Relaxed point defects in ScIn2Tl3Se6 (C2/m)

Each is one defect in a periodic cell, named by the atoms that it adds and removes. Nearby atoms may have rearranged, and its site needn't be the most stable one. Unless it was free, the lattice is the bulk crystal's, which may come from another functional.

One Se vacancy (In8Sc4Se23Tl12, charge +2), loosely relaxed in r2SCAN+rVV10:
47
Lattice="5.7659 -5.9929 -7.6632 5.7659 5.9929 -7.6632 8.0751 -5.9929 7.665" pbc="T T T"
Tl 10.418 -2.062 -11.497
Se 8.043 -1.872 -9.271
Se 8.042 1.876 -9.267
Se 11.549 0.004 -9.203
Se 11.488 -4.116 -9.008
In 9.088 -3.807 -7.859
In 16.177 -3.973 -7.618
In 5.754 -1.983 -7.643
In 12.654 -1.999 -7.634
Sc 9.237 0.001 -7.637
In 5.751 1.987 -7.638
Se 6.97 -4.05 -6.203
Se 6.97 4.054 -6.201
Se 17.362 -5.993 -6.122
Se 13.808 -4.041 -6.141
Se 10.321 -2.024 -6.133
Se 6.96 0.001 -6.138
Se 10.32 2.024 -6.134
Tl 14.938 -5.992 -3.954
Tl 14.991 -2 -3.869
Tl 11.577 -0.001 -3.933
Tl 4.66 -3.929 -3.832
Tl 8.029 -2.041 -3.847
Tl 4.646 0.001 -3.833
Tl 8.033 2.039 -3.849
Tl 11.496 -7.955 -3.685
Tl 8.11 -5.995 -3.69
Tl 11.489 -4.027 -3.685
Se 12.681 -9.967 -1.552
Se 12.683 -2.016 -1.551
Se 9.301 -0.001 -1.61
Se 9.217 -7.991 -1.481
Se 12.65 -5.99 -1.506
Se 9.214 -3.996 -1.482
Se 2.327 0.002 -1.522
Se 5.721 -1.874 -1.344
In 3.322 -2.179 -0.194
Sc 7.213 0 -0.119
Sc 13.825 0.002 -0.054
Sc 10.376 -5.993 0.01
In 6.89 -3.99 0.03
In 10.411 -2.02 0.045
Se 11.535 -7.966 1.546
Se 8.091 -5.992 1.52
Se 11.531 -4.019 1.548
Se 8.044 -1.951 1.524
Tl 9.22 -3.99 3.797

One Se vacancy (In8Sc4Se23Tl12, charge -2), relaxed in r2SCAN+rVV10:
47
Lattice="5.7659 -5.9929 -7.6632 5.7659 5.9929 -7.6632 8.0751 -5.9929 7.665" pbc="T T T"
Tl 10.244 -2.004 -11.486
Se 11.652 -3.995 -9.39
Se 11.556 0.003 -9.254
Se 8.124 2.036 -8.959
Se 8.133 -2.045 -8.946
In 16.101 -3.967 -7.681
In 12.702 -1.99 -7.664
In 5.789 -2.025 -7.579
Sc 9.263 0.001 -7.569
In 5.783 2.025 -7.583
In 9.391 -4.359 -7.346
Se 17.2 -5.997 -6.284
Se 13.729 -4.138 -6.291
Se 6.646 -4.136 -6.052
Se 10.511 -1.879 -6.086
Se 10.493 1.892 -6.091
Se 6.666 4.126 -6.063
Se 6.931 0.001 -6.016
Tl 11.484 -7.895 -3.862
Tl 8.097 -5.989 -3.935
Tl 11.47 -4.094 -3.901
Tl 8.106 -2.123 -3.934
Tl 11.714 0.007 -3.946
Tl 8.098 2.115 -3.927
Tl 4.465 -3.992 -3.82
Tl 14.969 -2.152 -3.685
Tl 4.49 0.005 -3.733
Tl 15.129 -6.002 -3.476
Se 5.899 -1.991 -1.752
Se 2.023 0.011 -1.751
Se 9.3 0.003 -1.791
Se 12.626 -9.892 -1.566
Se 12.622 -2.094 -1.571
Se 9.258 -7.937 -1.529
Se 12.721 -5.992 -1.496
Se 9.254 -4.05 -1.532
Sc 7.095 -0.002 -0.461
Sc 13.773 -0.004 -0.101
Sc 10.416 -5.989 0.008
In 6.928 -3.999 -0.004
In 10.322 -2.02 -0.027
In 3.63 -1.635 0.301
Se 7.953 -1.856 1.37
Se 11.496 -7.964 1.522
Se 8.186 -5.99 1.514
Se 11.486 -4.012 1.518
Tl 9.212 -3.822 3.982

One Se vacancy (In8Sc4Se23Tl12, charge -1, atomic moments summing to 0.7 μB), relaxed in r2SCAN+rVV10:
47
Lattice="5.7659 -5.9929 -7.6632 5.7659 5.9929 -7.6632 8.0751 -5.9929 7.665" pbc="T T T"
Tl 10.298 -2.004 -11.49
Se 11.586 -4.017 -9.302
Se 11.558 0.004 -9.196
Se 8.151 -2.046 -8.988
Se 8.142 2.037 -9
In 16.112 -3.973 -7.672
In 5.81 -2.031 -7.608
In 12.685 -2.008 -7.628
Sc 9.252 0.002 -7.565
In 5.803 2.028 -7.613
In 9.345 -4.378 -7.445
Se 17.241 -5.993 -6.267
Se 13.746 -4.132 -6.255
Se 6.754 -4.139 -6.116
Se 10.444 -1.982 -6.083
Se 10.43 1.996 -6.091
Se 6.764 4.129 -6.127
Se 6.94 0.001 -6.042
Tl 11.635 0.01 -3.974
Tl 8.065 -2.101 -3.907
Tl 8.064 2.097 -3.903
Tl 11.491 -7.873 -3.806
Tl 8.093 -5.997 -3.849
Tl 11.483 -4.109 -3.823
Tl 4.521 -3.985 -3.824
Tl 4.524 0.002 -3.784
Tl 14.975 -2.161 -3.741
Tl 15.118 -6 -3.533
Se 2.043 0.005 -1.788
Se 9.279 0.001 -1.752
Se 5.823 -1.964 -1.651
Se 12.627 -9.908 -1.59
Se 12.622 -2.078 -1.597
Se 9.241 -7.945 -1.51
Se 12.726 -5.991 -1.486
Se 9.235 -4.042 -1.512
Sc 7.098 0.002 -0.383
Sc 13.772 -0.004 -0.142
Sc 10.407 -5.991 0.016
In 6.915 -3.983 0.035
In 10.34 -2.016 -0.015
In 3.576 -1.617 0.203
Se 7.976 -1.862 1.404
Se 11.526 -7.976 1.514
Se 8.162 -5.991 1.532
Se 11.515 -4.003 1.512
Tl 9.221 -3.819 3.924

One Sc vacancy (In8Sc3Se24Tl12, charge -3), relaxed in r2SCAN+rVV10:
47
Lattice="5.7659 -5.9929 -7.6632 5.7659 5.9929 -7.6632 8.0751 -5.9929 7.665" pbc="T T T"
Tl 10.437 -1.999 -11.632
Se 8.108 -1.963 -9.253
Se 8.111 1.965 -9.252
Se 11.587 -3.999 -9.196
Se 11.533 0 -9.24
In 9.201 -4.026 -7.731
In 5.768 -2.076 -7.665
In 12.688 -1.98 -7.67
Sc 9.249 -0.001 -7.725
In 5.772 2.075 -7.669
In 16.176 -4.027 -7.604
Se 10.393 -5.993 -6.213
Se 10.395 -1.961 -6.195
Se 6.982 0 -6.247
Se 10.396 1.961 -6.193
Se 13.786 -3.996 -6.144
Se 6.996 -3.931 -6.128
Se 7.001 3.926 -6.121
Se 17.204 -5.992 -5.985
Tl 8.076 -5.991 -3.966
Tl 4.677 -3.987 -3.973
Tl 8.096 -1.967 -3.985
Tl 8.094 1.964 -3.973
Tl 14.952 -5.981 -3.916
Tl 4.662 -0.011 -3.752
Tl 11.52 -7.956 -3.693
Tl 11.517 -4.023 -3.686
Tl 14.938 -2.007 -3.694
Tl 11.54 0.001 -3.701
Se 2.41 -0.002 -1.684
Se 12.612 -9.919 -1.547
Se 9.218 -7.953 -1.474
Se 9.219 -4.032 -1.475
Se 12.62 -2.062 -1.54
Se 5.829 -1.999 -1.524
Se 9.222 -0.004 -1.456
Se 12.632 -5.994 -1.422
In 3.436 -1.967 -0.063
In 6.927 -4.014 0.002
Sc 6.926 -0.002 -0.003
Sc 10.365 -5.991 0.056
In 10.414 -1.968 0.063
Se 8.027 -1.995 1.529
Se 11.501 -7.957 1.582
Se 8.081 -5.996 1.571
Se 11.507 -4.032 1.583
Tl 9.176 -3.997 3.966

One Tl vacancy (In8Sc4Se24Tl11, charge -1), relaxed in r2SCAN+rVV10:
47
Lattice="5.7659 -5.9929 -7.6632 5.7659 5.9929 -7.6632 8.0751 -5.9929 7.665" pbc="T T T"
Tl 10.378 -2.127 -11.503
Se 11.533 -4.059 -9.18
Se 8.073 -1.987 -9.196
Se 11.477 0 -9.221
Se 8.076 1.984 -9.196
In 9.231 -4.011 -7.675
In 12.654 -2.021 -7.716
Sc 9.181 -0.004 -7.663
Sc 12.701 -5.995 -7.629
In 16.18 -3.973 -7.621
Se 10.348 -1.967 -6.155
Se 6.894 0.002 -6.151
Se 10.347 1.961 -6.154
Se 10.415 -5.995 -6.096
Se 17.356 -5.994 -6.118
Se 6.917 -4.01 -6.142
Se 13.834 -4.002 -6.124
Se 6.916 4.006 -6.141
Tl 15.008 -5.992 -3.86
Tl 11.536 -8.043 -3.84
Tl 8.059 -5.996 -3.813
Tl 4.612 -3.869 -3.837
Tl 11.533 -3.945 -3.838
Tl 7.987 -1.95 -3.835
Tl 15.074 -1.95 -3.841
Tl 11.531 -0.005 -3.834
Tl 7.994 1.952 -3.837
Se 12.652 -5.995 -1.576
Se 9.231 -4.002 -1.552
Se 12.719 -10.023 -1.52
Se 9.233 -7.986 -1.549
Se 12.719 -1.964 -1.522
Se 5.765 -1.937 -1.512
Se 2.333 -0.003 -1.524
Se 9.231 -0.001 -1.482
In 6.889 -3.971 -0.051
In 13.837 -7.977 0.002
Sc 10.367 -5.994 -0.042
In 13.837 -4.009 -0.006
In 3.464 -1.987 -0.004
In 10.415 -2.022 0.039
Sc 0.045 -0.001 -0.013
Se 11.536 -7.93 1.506
Se 8.07 -5.994 1.472
Se 11.535 -4.057 1.5
Se 8.073 -1.994 1.541
Tl 9.313 -4.046 3.828

One interstitial Se atom (In8Sc4Se25Tl12, charge -2), relaxed in r2SCAN+rVV10:
49
Lattice="5.7659 -5.9929 -7.6632 5.7659 5.9929 -7.6632 8.0751 -5.9929 7.665" pbc="T T T"
Sc 11.536 0.005 -14.956
Se 11.434 0.074 -12.248
Tl 10.192 -2.35 -11.459
Se 8.147 -1.835 -9.234
Se 8.12 1.857 -9.189
Se 11.6 -3.987 -9.138
Se 11.582 -0.003 -8.95
In 9.291 -3.976 -7.777
In 16.115 -4.014 -7.823
Sc 12.701 -5.991 -7.633
Sc 9.224 -0.005 -7.55
In 12.698 -1.96 -7.526
Se 17.027 -6.015 -6.354
Se 7.085 -3.808 -6.355
Se 7.029 3.807 -6.309
Se 10.408 -5.994 -6.186
Se 13.811 -4.011 -6.128
Se 10.362 -1.98 -6.066
Se 6.916 -0.007 -6.1
Se 10.351 1.99 -6.076
Tl 15.045 -5.981 -3.85
Tl 11.536 -3.94 -3.852
Tl 8.008 -2.076 -3.914
Tl 4.565 0.004 -3.861
Tl 8.02 2.054 -3.913
Tl 11.541 -8.057 -3.841
Tl 4.353 -3.592 -3.755
Tl 11.526 0 -3.78
Tl 8.324 -6.006 -3.698
Tl 15.06 -2.06 -3.75
Se 9.063 -0.007 -1.702
Se 12.667 -5.993 -1.638
Se 12.765 -10.079 -1.539
Se 9.221 -7.999 -1.507
Se 9.208 -4.01 -1.514
Se 5.819 -1.999 -1.472
Se 12.761 -1.907 -1.545
Se 2.245 -0.006 -1.53
In 10.343 -1.998 -0.177
In 13.854 -7.963 -0.127
In 13.835 -4.024 -0.109
In 3.497 -2.008 -0.085
Sc 10.382 -6.002 -0.028
In 6.926 -4.028 0.128
Se 11.565 -7.938 1.363
Se 11.54 -4.058 1.366
Se 8.045 -1.985 1.532
Se 8.209 -5.993 1.66
Tl 9.307 -3.928 3.903

One interstitial Se atom (In8Sc4Se25Tl12, charge -1, atomic moments summing to 0.6 μB), loosely relaxed in r2SCAN+rVV10:
49
Lattice="5.7659 -5.9929 -7.6632 5.7659 5.9929 -7.6632 8.0751 -5.9929 7.665" pbc="T T T"
Sc 11.511 0.037 -15.056
Se 10.835 0.765 -12.504
Tl 10.4 -2.053 -11.489
Se 8.161 -1.918 -9.259
Se 11.647 -4.06 -9.137
Se 11.529 -0.042 -9.074
Se 8.111 1.902 -9.043
In 9.394 -4.023 -7.797
In 16.14 -4.032 -7.829
In 12.741 -1.962 -7.613
Sc 9.25 -0.09 -7.566
Sc 12.762 -6.022 -7.542
Se 17.037 -6.235 -6.396
Se 7.264 -3.929 -6.347
Se 13.884 -4.003 -6.159
Se 10.486 -6.033 -6.059
Se 10.437 -1.992 -6.072
Se 6.903 -0.073 -6.129
Se 10.363 1.919 -6.057
Se 6.941 3.917 -6.131
Tl 7.931 -6.002 -3.884
Tl 7.969 -2.078 -3.908
Tl 8.063 1.963 -3.89
Tl 11.591 -8.061 -3.837
Tl 15.155 -5.915 -3.821
Tl 11.568 -3.99 -3.844
Tl 11.565 -0.042 -3.806
Tl 4.603 0.194 -3.839
Tl 14.882 -1.982 -3.72
Tl 4.083 -2.975 -3.518
Se 9.219 -8.011 -1.617
Se 12.733 -6.01 -1.638
Se 9.187 -4.147 -1.617
Se 9.146 -0.046 -1.632
Se 12.791 -10.105 -1.525
Se 12.767 -1.97 -1.494
Se 2.314 -0.103 -1.479
Se 5.893 -2.014 -1.361
In 10.287 -2.191 -0.237
In 13.898 -8.025 -0.113
Sc 10.43 -6.06 -0.111
In 13.834 -4.022 -0.015
In 6.911 -4.077 0.101
In 3.51 -2.01 0.091
Se 11.556 -8.033 1.276
Se 11.526 -4.116 1.414
Se 8.218 -6.008 1.565
Se 8.107 -2.049 1.565
Tl 9.329 -3.973 3.862

One interstitial Sc atom (In8Sc5Se24Tl12, charge +3), loosely relaxed in r2SCAN+rVV10:
49
Lattice="5.7659 -5.9929 -7.6632 5.7659 5.9929 -7.6632 8.0751 -5.9929 7.665" pbc="T T T"
Tl 10.376 -2.023 -11.493
Se 11.522 -4.016 -9.164
Se 8.051 -1.985 -9.239
Se 11.577 0.001 -9.224
Se 8.063 1.99 -8.821
Sc 12.709 -5.979 -7.667
In 9.129 -3.984 -7.65
Sc 9.407 -0.287 -7.742
In 16.155 -3.991 -7.641
In 12.708 -2.001 -7.635
Se 10.382 -5.986 -6.2
Se 17.316 -5.999 -6.166
Se 6.823 -3.98 -6.18
Se 13.839 -4.019 -6.157
Se 10.396 -2.084 -6.128
Se 6.968 -0.183 -6.11
Se 10.51 1.826 -6.122
Sc 8.022 2.085 -6.142
Se 6.859 4.287 -6.099
Tl 11.448 -8.039 -3.93
Tl 15.041 -5.925 -3.9
Tl 4.572 -3.975 -3.878
Tl 11.575 -4.024 -3.856
Tl 15.023 -2.062 -3.91
Tl 8.139 -5.889 -3.822
Tl 8.144 -2.067 -3.823
Tl 11.498 -0.083 -3.85
Tl 4.646 -0.011 -3.848
Tl 8.031 2.028 -3.215
Se 12.623 -10.025 -1.634
Se 12.622 -6.115 -1.626
Se 5.865 -2.021 -1.567
Se 12.675 -1.933 -1.571
Se 2.225 0.102 -1.64
Se 9.214 -7.958 -1.511
Se 9.34 -3.987 -1.475
Se 9.189 0.029 -1.54
In 13.517 -4.048 -0.289
In 3.577 -1.692 -0.288
Sc 13.781 -11.899 -0.084
In 13.778 -8.079 -0.12
In 7.046 -4.008 -0.059
Sc 10.377 -6.011 0.037
In 10.382 -1.989 0.063
Se 11.558 -7.97 1.491
Se 11.571 -4.05 1.517
Se 8.047 -1.95 1.536
Se 8.112 -6.011 1.559
Tl 9.172 -3.933 3.745

One interstitial Sc atom (In8Sc5Se24Tl12, charge +2, atomic moments summing to 0.7 μB), loosely relaxed in r2SCAN+rVV10:
49
Lattice="5.7659 -5.9929 -7.6632 5.7659 5.9929 -7.6632 8.0751 -5.9929 7.665" pbc="T T T"
Tl 10.398 -2.034 -11.511
Se 8.068 -1.979 -9.266
Se 11.516 -4.031 -9.184
Se 11.602 -0.03 -9.232
Se 8.189 1.979 -8.936
Sc 9.392 -0.247 -7.755
Sc 12.706 -5.974 -7.683
In 9.129 -3.968 -7.668
In 16.161 -4.005 -7.641
In 12.712 -2.018 -7.645
Se 10.395 -5.968 -6.215
Se 17.312 -6.011 -6.152
Se 6.824 -3.981 -6.208
Se 13.845 -4.037 -6.166
Se 10.425 -2.077 -6.153
Sc 7.88 2.084 -6.248
Se 7.086 -0.304 -6.08
Se 10.431 1.868 -6.133
Se 6.931 4.401 -6.065
Tl 11.432 -8.02 -3.926
Tl 15.026 -5.922 -3.867
Tl 4.615 -3.987 -3.858
Tl 14.999 -2.064 -3.877
Tl 11.487 -0.06 -3.863
Tl 4.674 -0.019 -3.884
Tl 8.176 -5.868 -3.801
Tl 11.58 -4.006 -3.838
Tl 8.195 -2.118 -3.823
Tl 8.029 2.028 -3.273
Se 2.233 0.097 -1.658
Se 12.619 -10.012 -1.605
Se 12.598 -6.094 -1.593
Se 5.889 -2.013 -1.576
Se 12.646 -1.921 -1.554
Se 9.182 0.029 -1.554
Se 9.218 -7.966 -1.509
Se 9.33 -3.997 -1.439
In 3.587 -1.708 -0.289
In 13.517 -4.027 -0.209
Sc 13.785 -11.911 -0.082
In 13.784 -8.046 -0.104
In 7.005 -4.022 -0.052
Sc 10.374 -6.017 0.07
In 10.373 -2.006 0.086
Se 11.529 -7.983 1.52
Se 8.023 -1.942 1.528
Se 8.088 -6.018 1.557
Se 11.475 -4.076 1.597
Tl 9.133 -3.924 3.75

One interstitial Tl atom (In8Sc4Se24Tl13, charge +3), relaxed in r2SCAN+rVV10:
49
Lattice="5.7659 -5.9929 -7.6632 5.7659 5.9929 -7.6632 8.0751 -5.9929 7.665" pbc="T T T"
Tl 10.425 -1.979 -11.375
Se 11.557 -4.013 -9.17
Se 8.084 -1.997 -9.208
Se 11.573 0.001 -9.228
Se 7.866 1.958 -8.945
Sc 12.722 -5.987 -7.654
In 9.196 -3.991 -7.671
Sc 9.309 -0.12 -7.722
In 16.2 -4.007 -7.591
In 12.718 -2.009 -7.611
Se 10.25 2.011 -6.331
Se 17.386 -5.993 -6.154
Se 10.448 -5.945 -6.181
Se 10.444 -1.991 -6.167
Se 6.914 -4.022 -6.118
Se 13.864 -4.043 -6.114
Tl 6.887 1.999 -6.039
Se 7.136 -0.583 -5.944
Se 7.061 4.59 -5.941
Tl 11.35 -8.143 -4.067
Tl 11.512 -3.976 -4.059
Tl 11.402 0.155 -4.049
Tl 15.045 -6.009 -3.919
Tl 15.04 -2.026 -3.919
Tl 4.596 -3.991 -3.793
Tl 4.67 -0.037 -3.722
Tl 8.302 -5.813 -3.593
Tl 8.308 -2.225 -3.596
Tl 8.211 2.026 -3.268
Se 12.5 -6.297 -1.796
Se 12.581 -1.675 -1.775
Se 12.673 -10.003 -1.665
Se 5.873 -2.004 -1.58
Se 2.302 0.015 -1.58
Se 9.233 -0.004 -1.478
Se 9.247 -7.953 -1.414
Se 9.375 -3.99 -1.269
In 13.289 -3.998 -1.024
Sc 13.818 -11.86 -0.138
In 13.802 -8.098 -0.143
In 3.567 -1.855 -0.114
In 6.951 -4.013 0.032
Sc 10.437 -6.041 0.105
In 10.393 -1.95 0.144
Se 11.912 -4.025 1.33
Se 11.624 -7.992 1.523
Se 8.129 -5.99 1.616
Se 8.036 -1.983 1.595
Tl 9.342 -3.966 3.768

One interstitial Tl atom (In8Sc4Se24Tl13, charge +1), relaxed in r2SCAN+rVV10:
49
Lattice="5.7659 -5.9929 -7.6632 5.7659 5.9929 -7.6632 8.0751 -5.9929 7.665" pbc="T T T"
Tl 10.47 -2.018 -11.51
Se 8.067 1.946 -9.287
Se 11.542 -4.001 -9.158
Se 8.067 -1.984 -9.242
Se 11.528 -0.033 -9.197
In 9.162 -3.975 -7.712
Sc 9.207 -0.037 -7.745
In 16.133 -3.984 -7.589
In 12.69 -1.996 -7.607
Se 10.36 -5.988 -6.277
Se 10.373 1.985 -6.314
Se 6.867 4.004 -6.286
Se 6.88 -3.998 -6.228
Se 10.355 -1.97 -6.178
Se 6.948 -0.017 -6.23
Se 17.36 -5.977 -6.105
Se 13.787 -4.047 -6.095
Tl 9.178 -8.023 -4.509
Tl 15.045 -5.969 -3.897
Tl 11.479 -4.042 -3.876
Tl 8.14 -2.013 -3.906
Tl 14.926 -2.021 -3.871
Tl 4.578 -0.022 -3.853
Tl 11.476 0.056 -3.853
Tl 4.591 -3.947 -3.848
Tl 12.074 -8.022 -3.669
Tl 7.864 -5.453 -3.589
Tl 7.801 1.46 -3.576
Se 5.88 -1.968 -1.615
Se 12.655 -1.978 -1.568
Se 2.249 0.021 -1.643
Se 12.653 -10.02 -1.504
Se 12.621 -5.983 -1.515
Se 9.22 -7.962 -1.353
Se 9.282 -3.989 -1.409
Se 9.249 -0.022 -1.443
In 3.488 -1.993 -0.285
In 13.849 -4.004 -0.071
Sc 13.83 -0.005 -0.072
In 13.82 -7.977 -0.025
In 6.951 -3.97 -0.005
Sc 6.938 -0.004 -0.002
Sc 10.362 -6.007 0.11
In 10.458 -1.995 0.091
Se 8.092 -1.951 1.503
Se 11.541 -7.97 1.583
Se 8.059 -5.959 1.596
Se 11.574 -4.035 1.553
Tl 9.295 -3.992 3.759

One interstitial Tl atom (In8Sc4Se24Tl13, charge +2, atomic moments summing to 0.7 μB), loosely relaxed in r2SCAN+rVV10:
49
Lattice="5.7659 -5.9929 -7.6632 5.7659 5.9929 -7.6632 8.0751 -5.9929 7.665" pbc="T T T"
Tl 10.478 -1.983 -11.42
Se 8.119 -1.999 -9.28
Se 11.564 -4.041 -9.203
Se 11.596 -0.006 -9.219
Se 7.963 1.941 -9.082
Sc 9.287 -0.112 -7.761
Sc 12.717 -5.983 -7.659
In 9.217 -3.983 -7.706
In 16.216 -3.993 -7.605
In 12.719 -2.044 -7.635
Se 10.247 1.997 -6.306
Se 10.462 -5.936 -6.197
Se 6.931 -4 -6.188
Se 10.465 -1.995 -6.206
Se 17.38 -5.989 -6.135
Se 13.888 -4.051 -6.132
Tl 6.75 1.991 -6.108
Se 7.234 -0.606 -5.976
Se 7.15 4.629 -5.951
Tl 11.341 -8.105 -4.063
Tl 11.528 -3.963 -4.064
Tl 11.387 0.123 -4.032
Tl 15.028 -6.025 -3.901
Tl 15.026 -2.03 -3.906
Tl 4.614 -3.994 -3.759
Tl 4.725 -0.069 -3.768
Tl 8.303 -5.766 -3.599
Tl 8.297 -2.2 -3.558
Tl 8.203 2.029 -3.343
Se 12.515 -6.243 -1.709
Se 12.586 -1.715 -1.685
Se 12.686 -9.997 -1.604
Se 5.867 -2.006 -1.557
Se 2.32 0.021 -1.63
Se 9.223 0.015 -1.486
Se 9.222 -7.953 -1.437
Se 9.373 -3.984 -1.264
In 13.339 -3.997 -0.895
Sc 13.866 -11.902 -0.1
In 13.841 -8.052 -0.118
In 3.516 -1.881 -0.109
In 6.937 -4.015 0.044
Sc 10.393 -6.043 0.148
In 10.369 -1.945 0.179
Se 11.602 -7.988 1.543
Se 11.683 -4.045 1.474
Se 8.086 -6.011 1.614
Se 7.999 -1.963 1.597
Tl 9.298 -3.973 3.748

One interstitial In atom (In9Sc4Se24Tl12, charge +3), relaxed in r2SCAN+rVV10:
49
Lattice="5.7659 -5.9929 -7.6632 5.7659 5.9929 -7.6632 8.0751 -5.9929 7.665" pbc="T T T"
Tl 10.443 -2.022 -11.452
Se 8.085 -2.011 -9.232
Se 11.562 0.017 -9.219
Se 11.514 -4.029 -9.132
Se 7.857 1.959 -8.935
Sc 9.31 -0.181 -7.748
Sc 12.726 -5.98 -7.635
In 9.148 -3.981 -7.618
In 16.199 -4.001 -7.618
In 12.714 -2.024 -7.616
Se 10.201 2.009 -6.318
Se 10.441 -1.994 -6.158
Se 17.362 -5.996 -6.138
Se 10.454 -5.938 -6.147
Se 6.863 -3.99 -6.129
Se 13.882 -4.037 -6.112
In 7.461 2.004 -6.109
Se 7.081 -0.486 -5.974
Se 7.011 4.471 -5.953
Tl 11.342 -8.149 -4.03
Tl 11.558 -3.958 -4.012
Tl 11.379 0.157 -4.007
Tl 15.02 -6.028 -3.898
Tl 15.017 -1.999 -3.908
Tl 4.553 -3.973 -3.807
Tl 4.683 -0.028 -3.794
Tl 8.248 -5.811 -3.686
Tl 8.276 -2.182 -3.67
Tl 8.08 2.002 -3.195
Se 12.507 -6.257 -1.762
Se 12.58 -1.706 -1.714
Se 12.681 -10.015 -1.634
Se 5.881 -2.008 -1.568
Se 2.3 0.033 -1.576
Se 9.22 -7.958 -1.457
Se 9.226 0.004 -1.48
Se 9.425 -3.981 -1.361
In 13.31 -3.998 -0.838
Sc 13.83 -11.891 -0.089
In 13.799 -8.07 -0.144
In 7.052 -4.02 -0.091
In 3.595 -1.784 -0.135
Sc 10.41 -6.023 0.095
In 10.4 -1.981 0.167
Se 11.863 -4.048 1.398
Se 11.587 -7.977 1.508
Se 8.087 -5.975 1.584
Se 8.014 -2.016 1.578
Tl 9.314 -3.982 3.764

One interstitial In atom (In9Sc4Se24Tl12, charge +1), relaxed in r2SCAN+rVV10:
49
Lattice="5.7659 -5.9929 -7.6632 5.7659 5.9929 -7.6632 8.0751 -5.9929 7.665" pbc="T T T"
Tl 10.482 -2.019 -11.506
Se 8.056 1.925 -9.304
Se 8.07 -1.989 -9.239
Se 11.532 -0.023 -9.189
Se 11.544 -4.011 -9.143
Sc 12.715 -5.993 -7.658
In 9.158 -3.97 -7.7
Sc 9.202 -0.049 -7.747
In 16.134 -3.974 -7.574
In 12.696 -1.995 -7.61
Se 10.352 -6.013 -6.275
Se 10.35 2.005 -6.325
Se 6.876 4 -6.288
Se 6.887 -4.008 -6.209
Se 10.361 -1.968 -6.174
Se 6.956 -0.009 -6.224
Se 17.361 -5.985 -6.089
Se 13.787 -4.041 -6.084
In 9.163 -8.024 -4.715
Tl 15.014 -5.996 -3.901
Tl 4.614 -3.961 -3.857
Tl 11.476 -4.048 -3.866
Tl 8.146 -2.007 -3.898
Tl 14.925 -2.015 -3.874
Tl 4.608 0.008 -3.858
Tl 11.472 0.054 -3.838
Tl 11.941 -8.046 -3.641
Tl 7.945 -5.545 -3.557
Tl 7.876 1.556 -3.538
Se 5.897 -1.964 -1.621
Se 12.656 -1.976 -1.555
Se 2.241 0.039 -1.647
Se 12.652 -10.016 -1.489
Se 12.615 -5.999 -1.515
Se 9.222 -7.959 -1.36
Se 9.286 -3.983 -1.4
Se 9.257 -0.014 -1.424
In 3.486 -1.996 -0.39
In 13.845 -4.018 -0.074
Sc 13.824 0.002 -0.064
In 13.83 -7.977 -0.009
In 6.956 -3.963 -0.004
Sc 10.359 -6.009 0.116
In 10.448 -1.995 0.107
Se 8.072 -1.949 1.521
Se 11.541 -7.965 1.593
Se 8.049 -5.956 1.599
Se 11.579 -4.031 1.559
Tl 9.265 -3.971 3.753

Se in place of one Sc atom (In8Sc3Se25Tl12, charge -1), relaxed in r2SCAN+rVV10:
48
Lattice="5.7659 -5.9929 -7.6632 5.7659 5.9929 -7.6632 8.0751 -5.9929 7.665" pbc="T T T"
Tl 10.454 -1.982 -11.542
Se 11.561 -4.022 -9.257
Se 8.096 -1.96 -9.241
Se 11.497 0.029 -9.207
Se 8.089 1.978 -9.127
In 9.191 -3.998 -7.763
In 16.161 -3.979 -7.812
Se 19.591 -5.99 -7.657
In 12.648 -1.994 -7.674
Sc 9.212 0.008 -7.665
In 5.827 2.02 -7.516
Se 6.818 -4.002 -6.281
Se 17.387 -5.891 -6.216
Se 10.381 -5.842 -6.192
Se 13.852 -4.028 -6.195
Se 10.335 -1.982 -6.184
Se 6.918 -0.112 -6.14
Se 10.463 1.948 -6.148
Se 7.148 3.692 -5.749
Tl 8.04 -5.941 -3.913
Tl 11.55 -3.917 -3.861
Tl 11.376 -7.786 -3.848
Tl 15.029 -5.964 -3.826
Tl 4.609 -3.917 -3.816
Tl 8.059 -2.072 -3.814
Tl 14.999 -2.074 -3.848
Tl 4.573 -0.029 -3.83
Tl 11.573 -0.044 -3.766
Tl 8.236 1.799 -3.826
Se 12.464 -9.676 -1.924
Se 9.151 -7.934 -1.528
Se 12.695 -5.878 -1.532
Se 9.272 -4.012 -1.493
Se 5.761 -1.964 -1.475
Se 9.231 -0.152 -1.492
Se 2.228 -0.1 -1.47
Se 12.787 -1.989 -1.383
In 13.789 -8.01 -0.152
Sc 10.399 -5.995 -0.008
In 6.965 -4.001 0.007
Sc 6.927 0.003 -0.007
In 3.445 -2.008 0.128
In 10.409 -2.002 0.081
Se 11.521 -7.968 1.448
Se 8.116 -6.023 1.536
Se 11.518 -4.027 1.566
Se 8.047 -1.967 1.582
Tl 9.159 -4.008 3.872
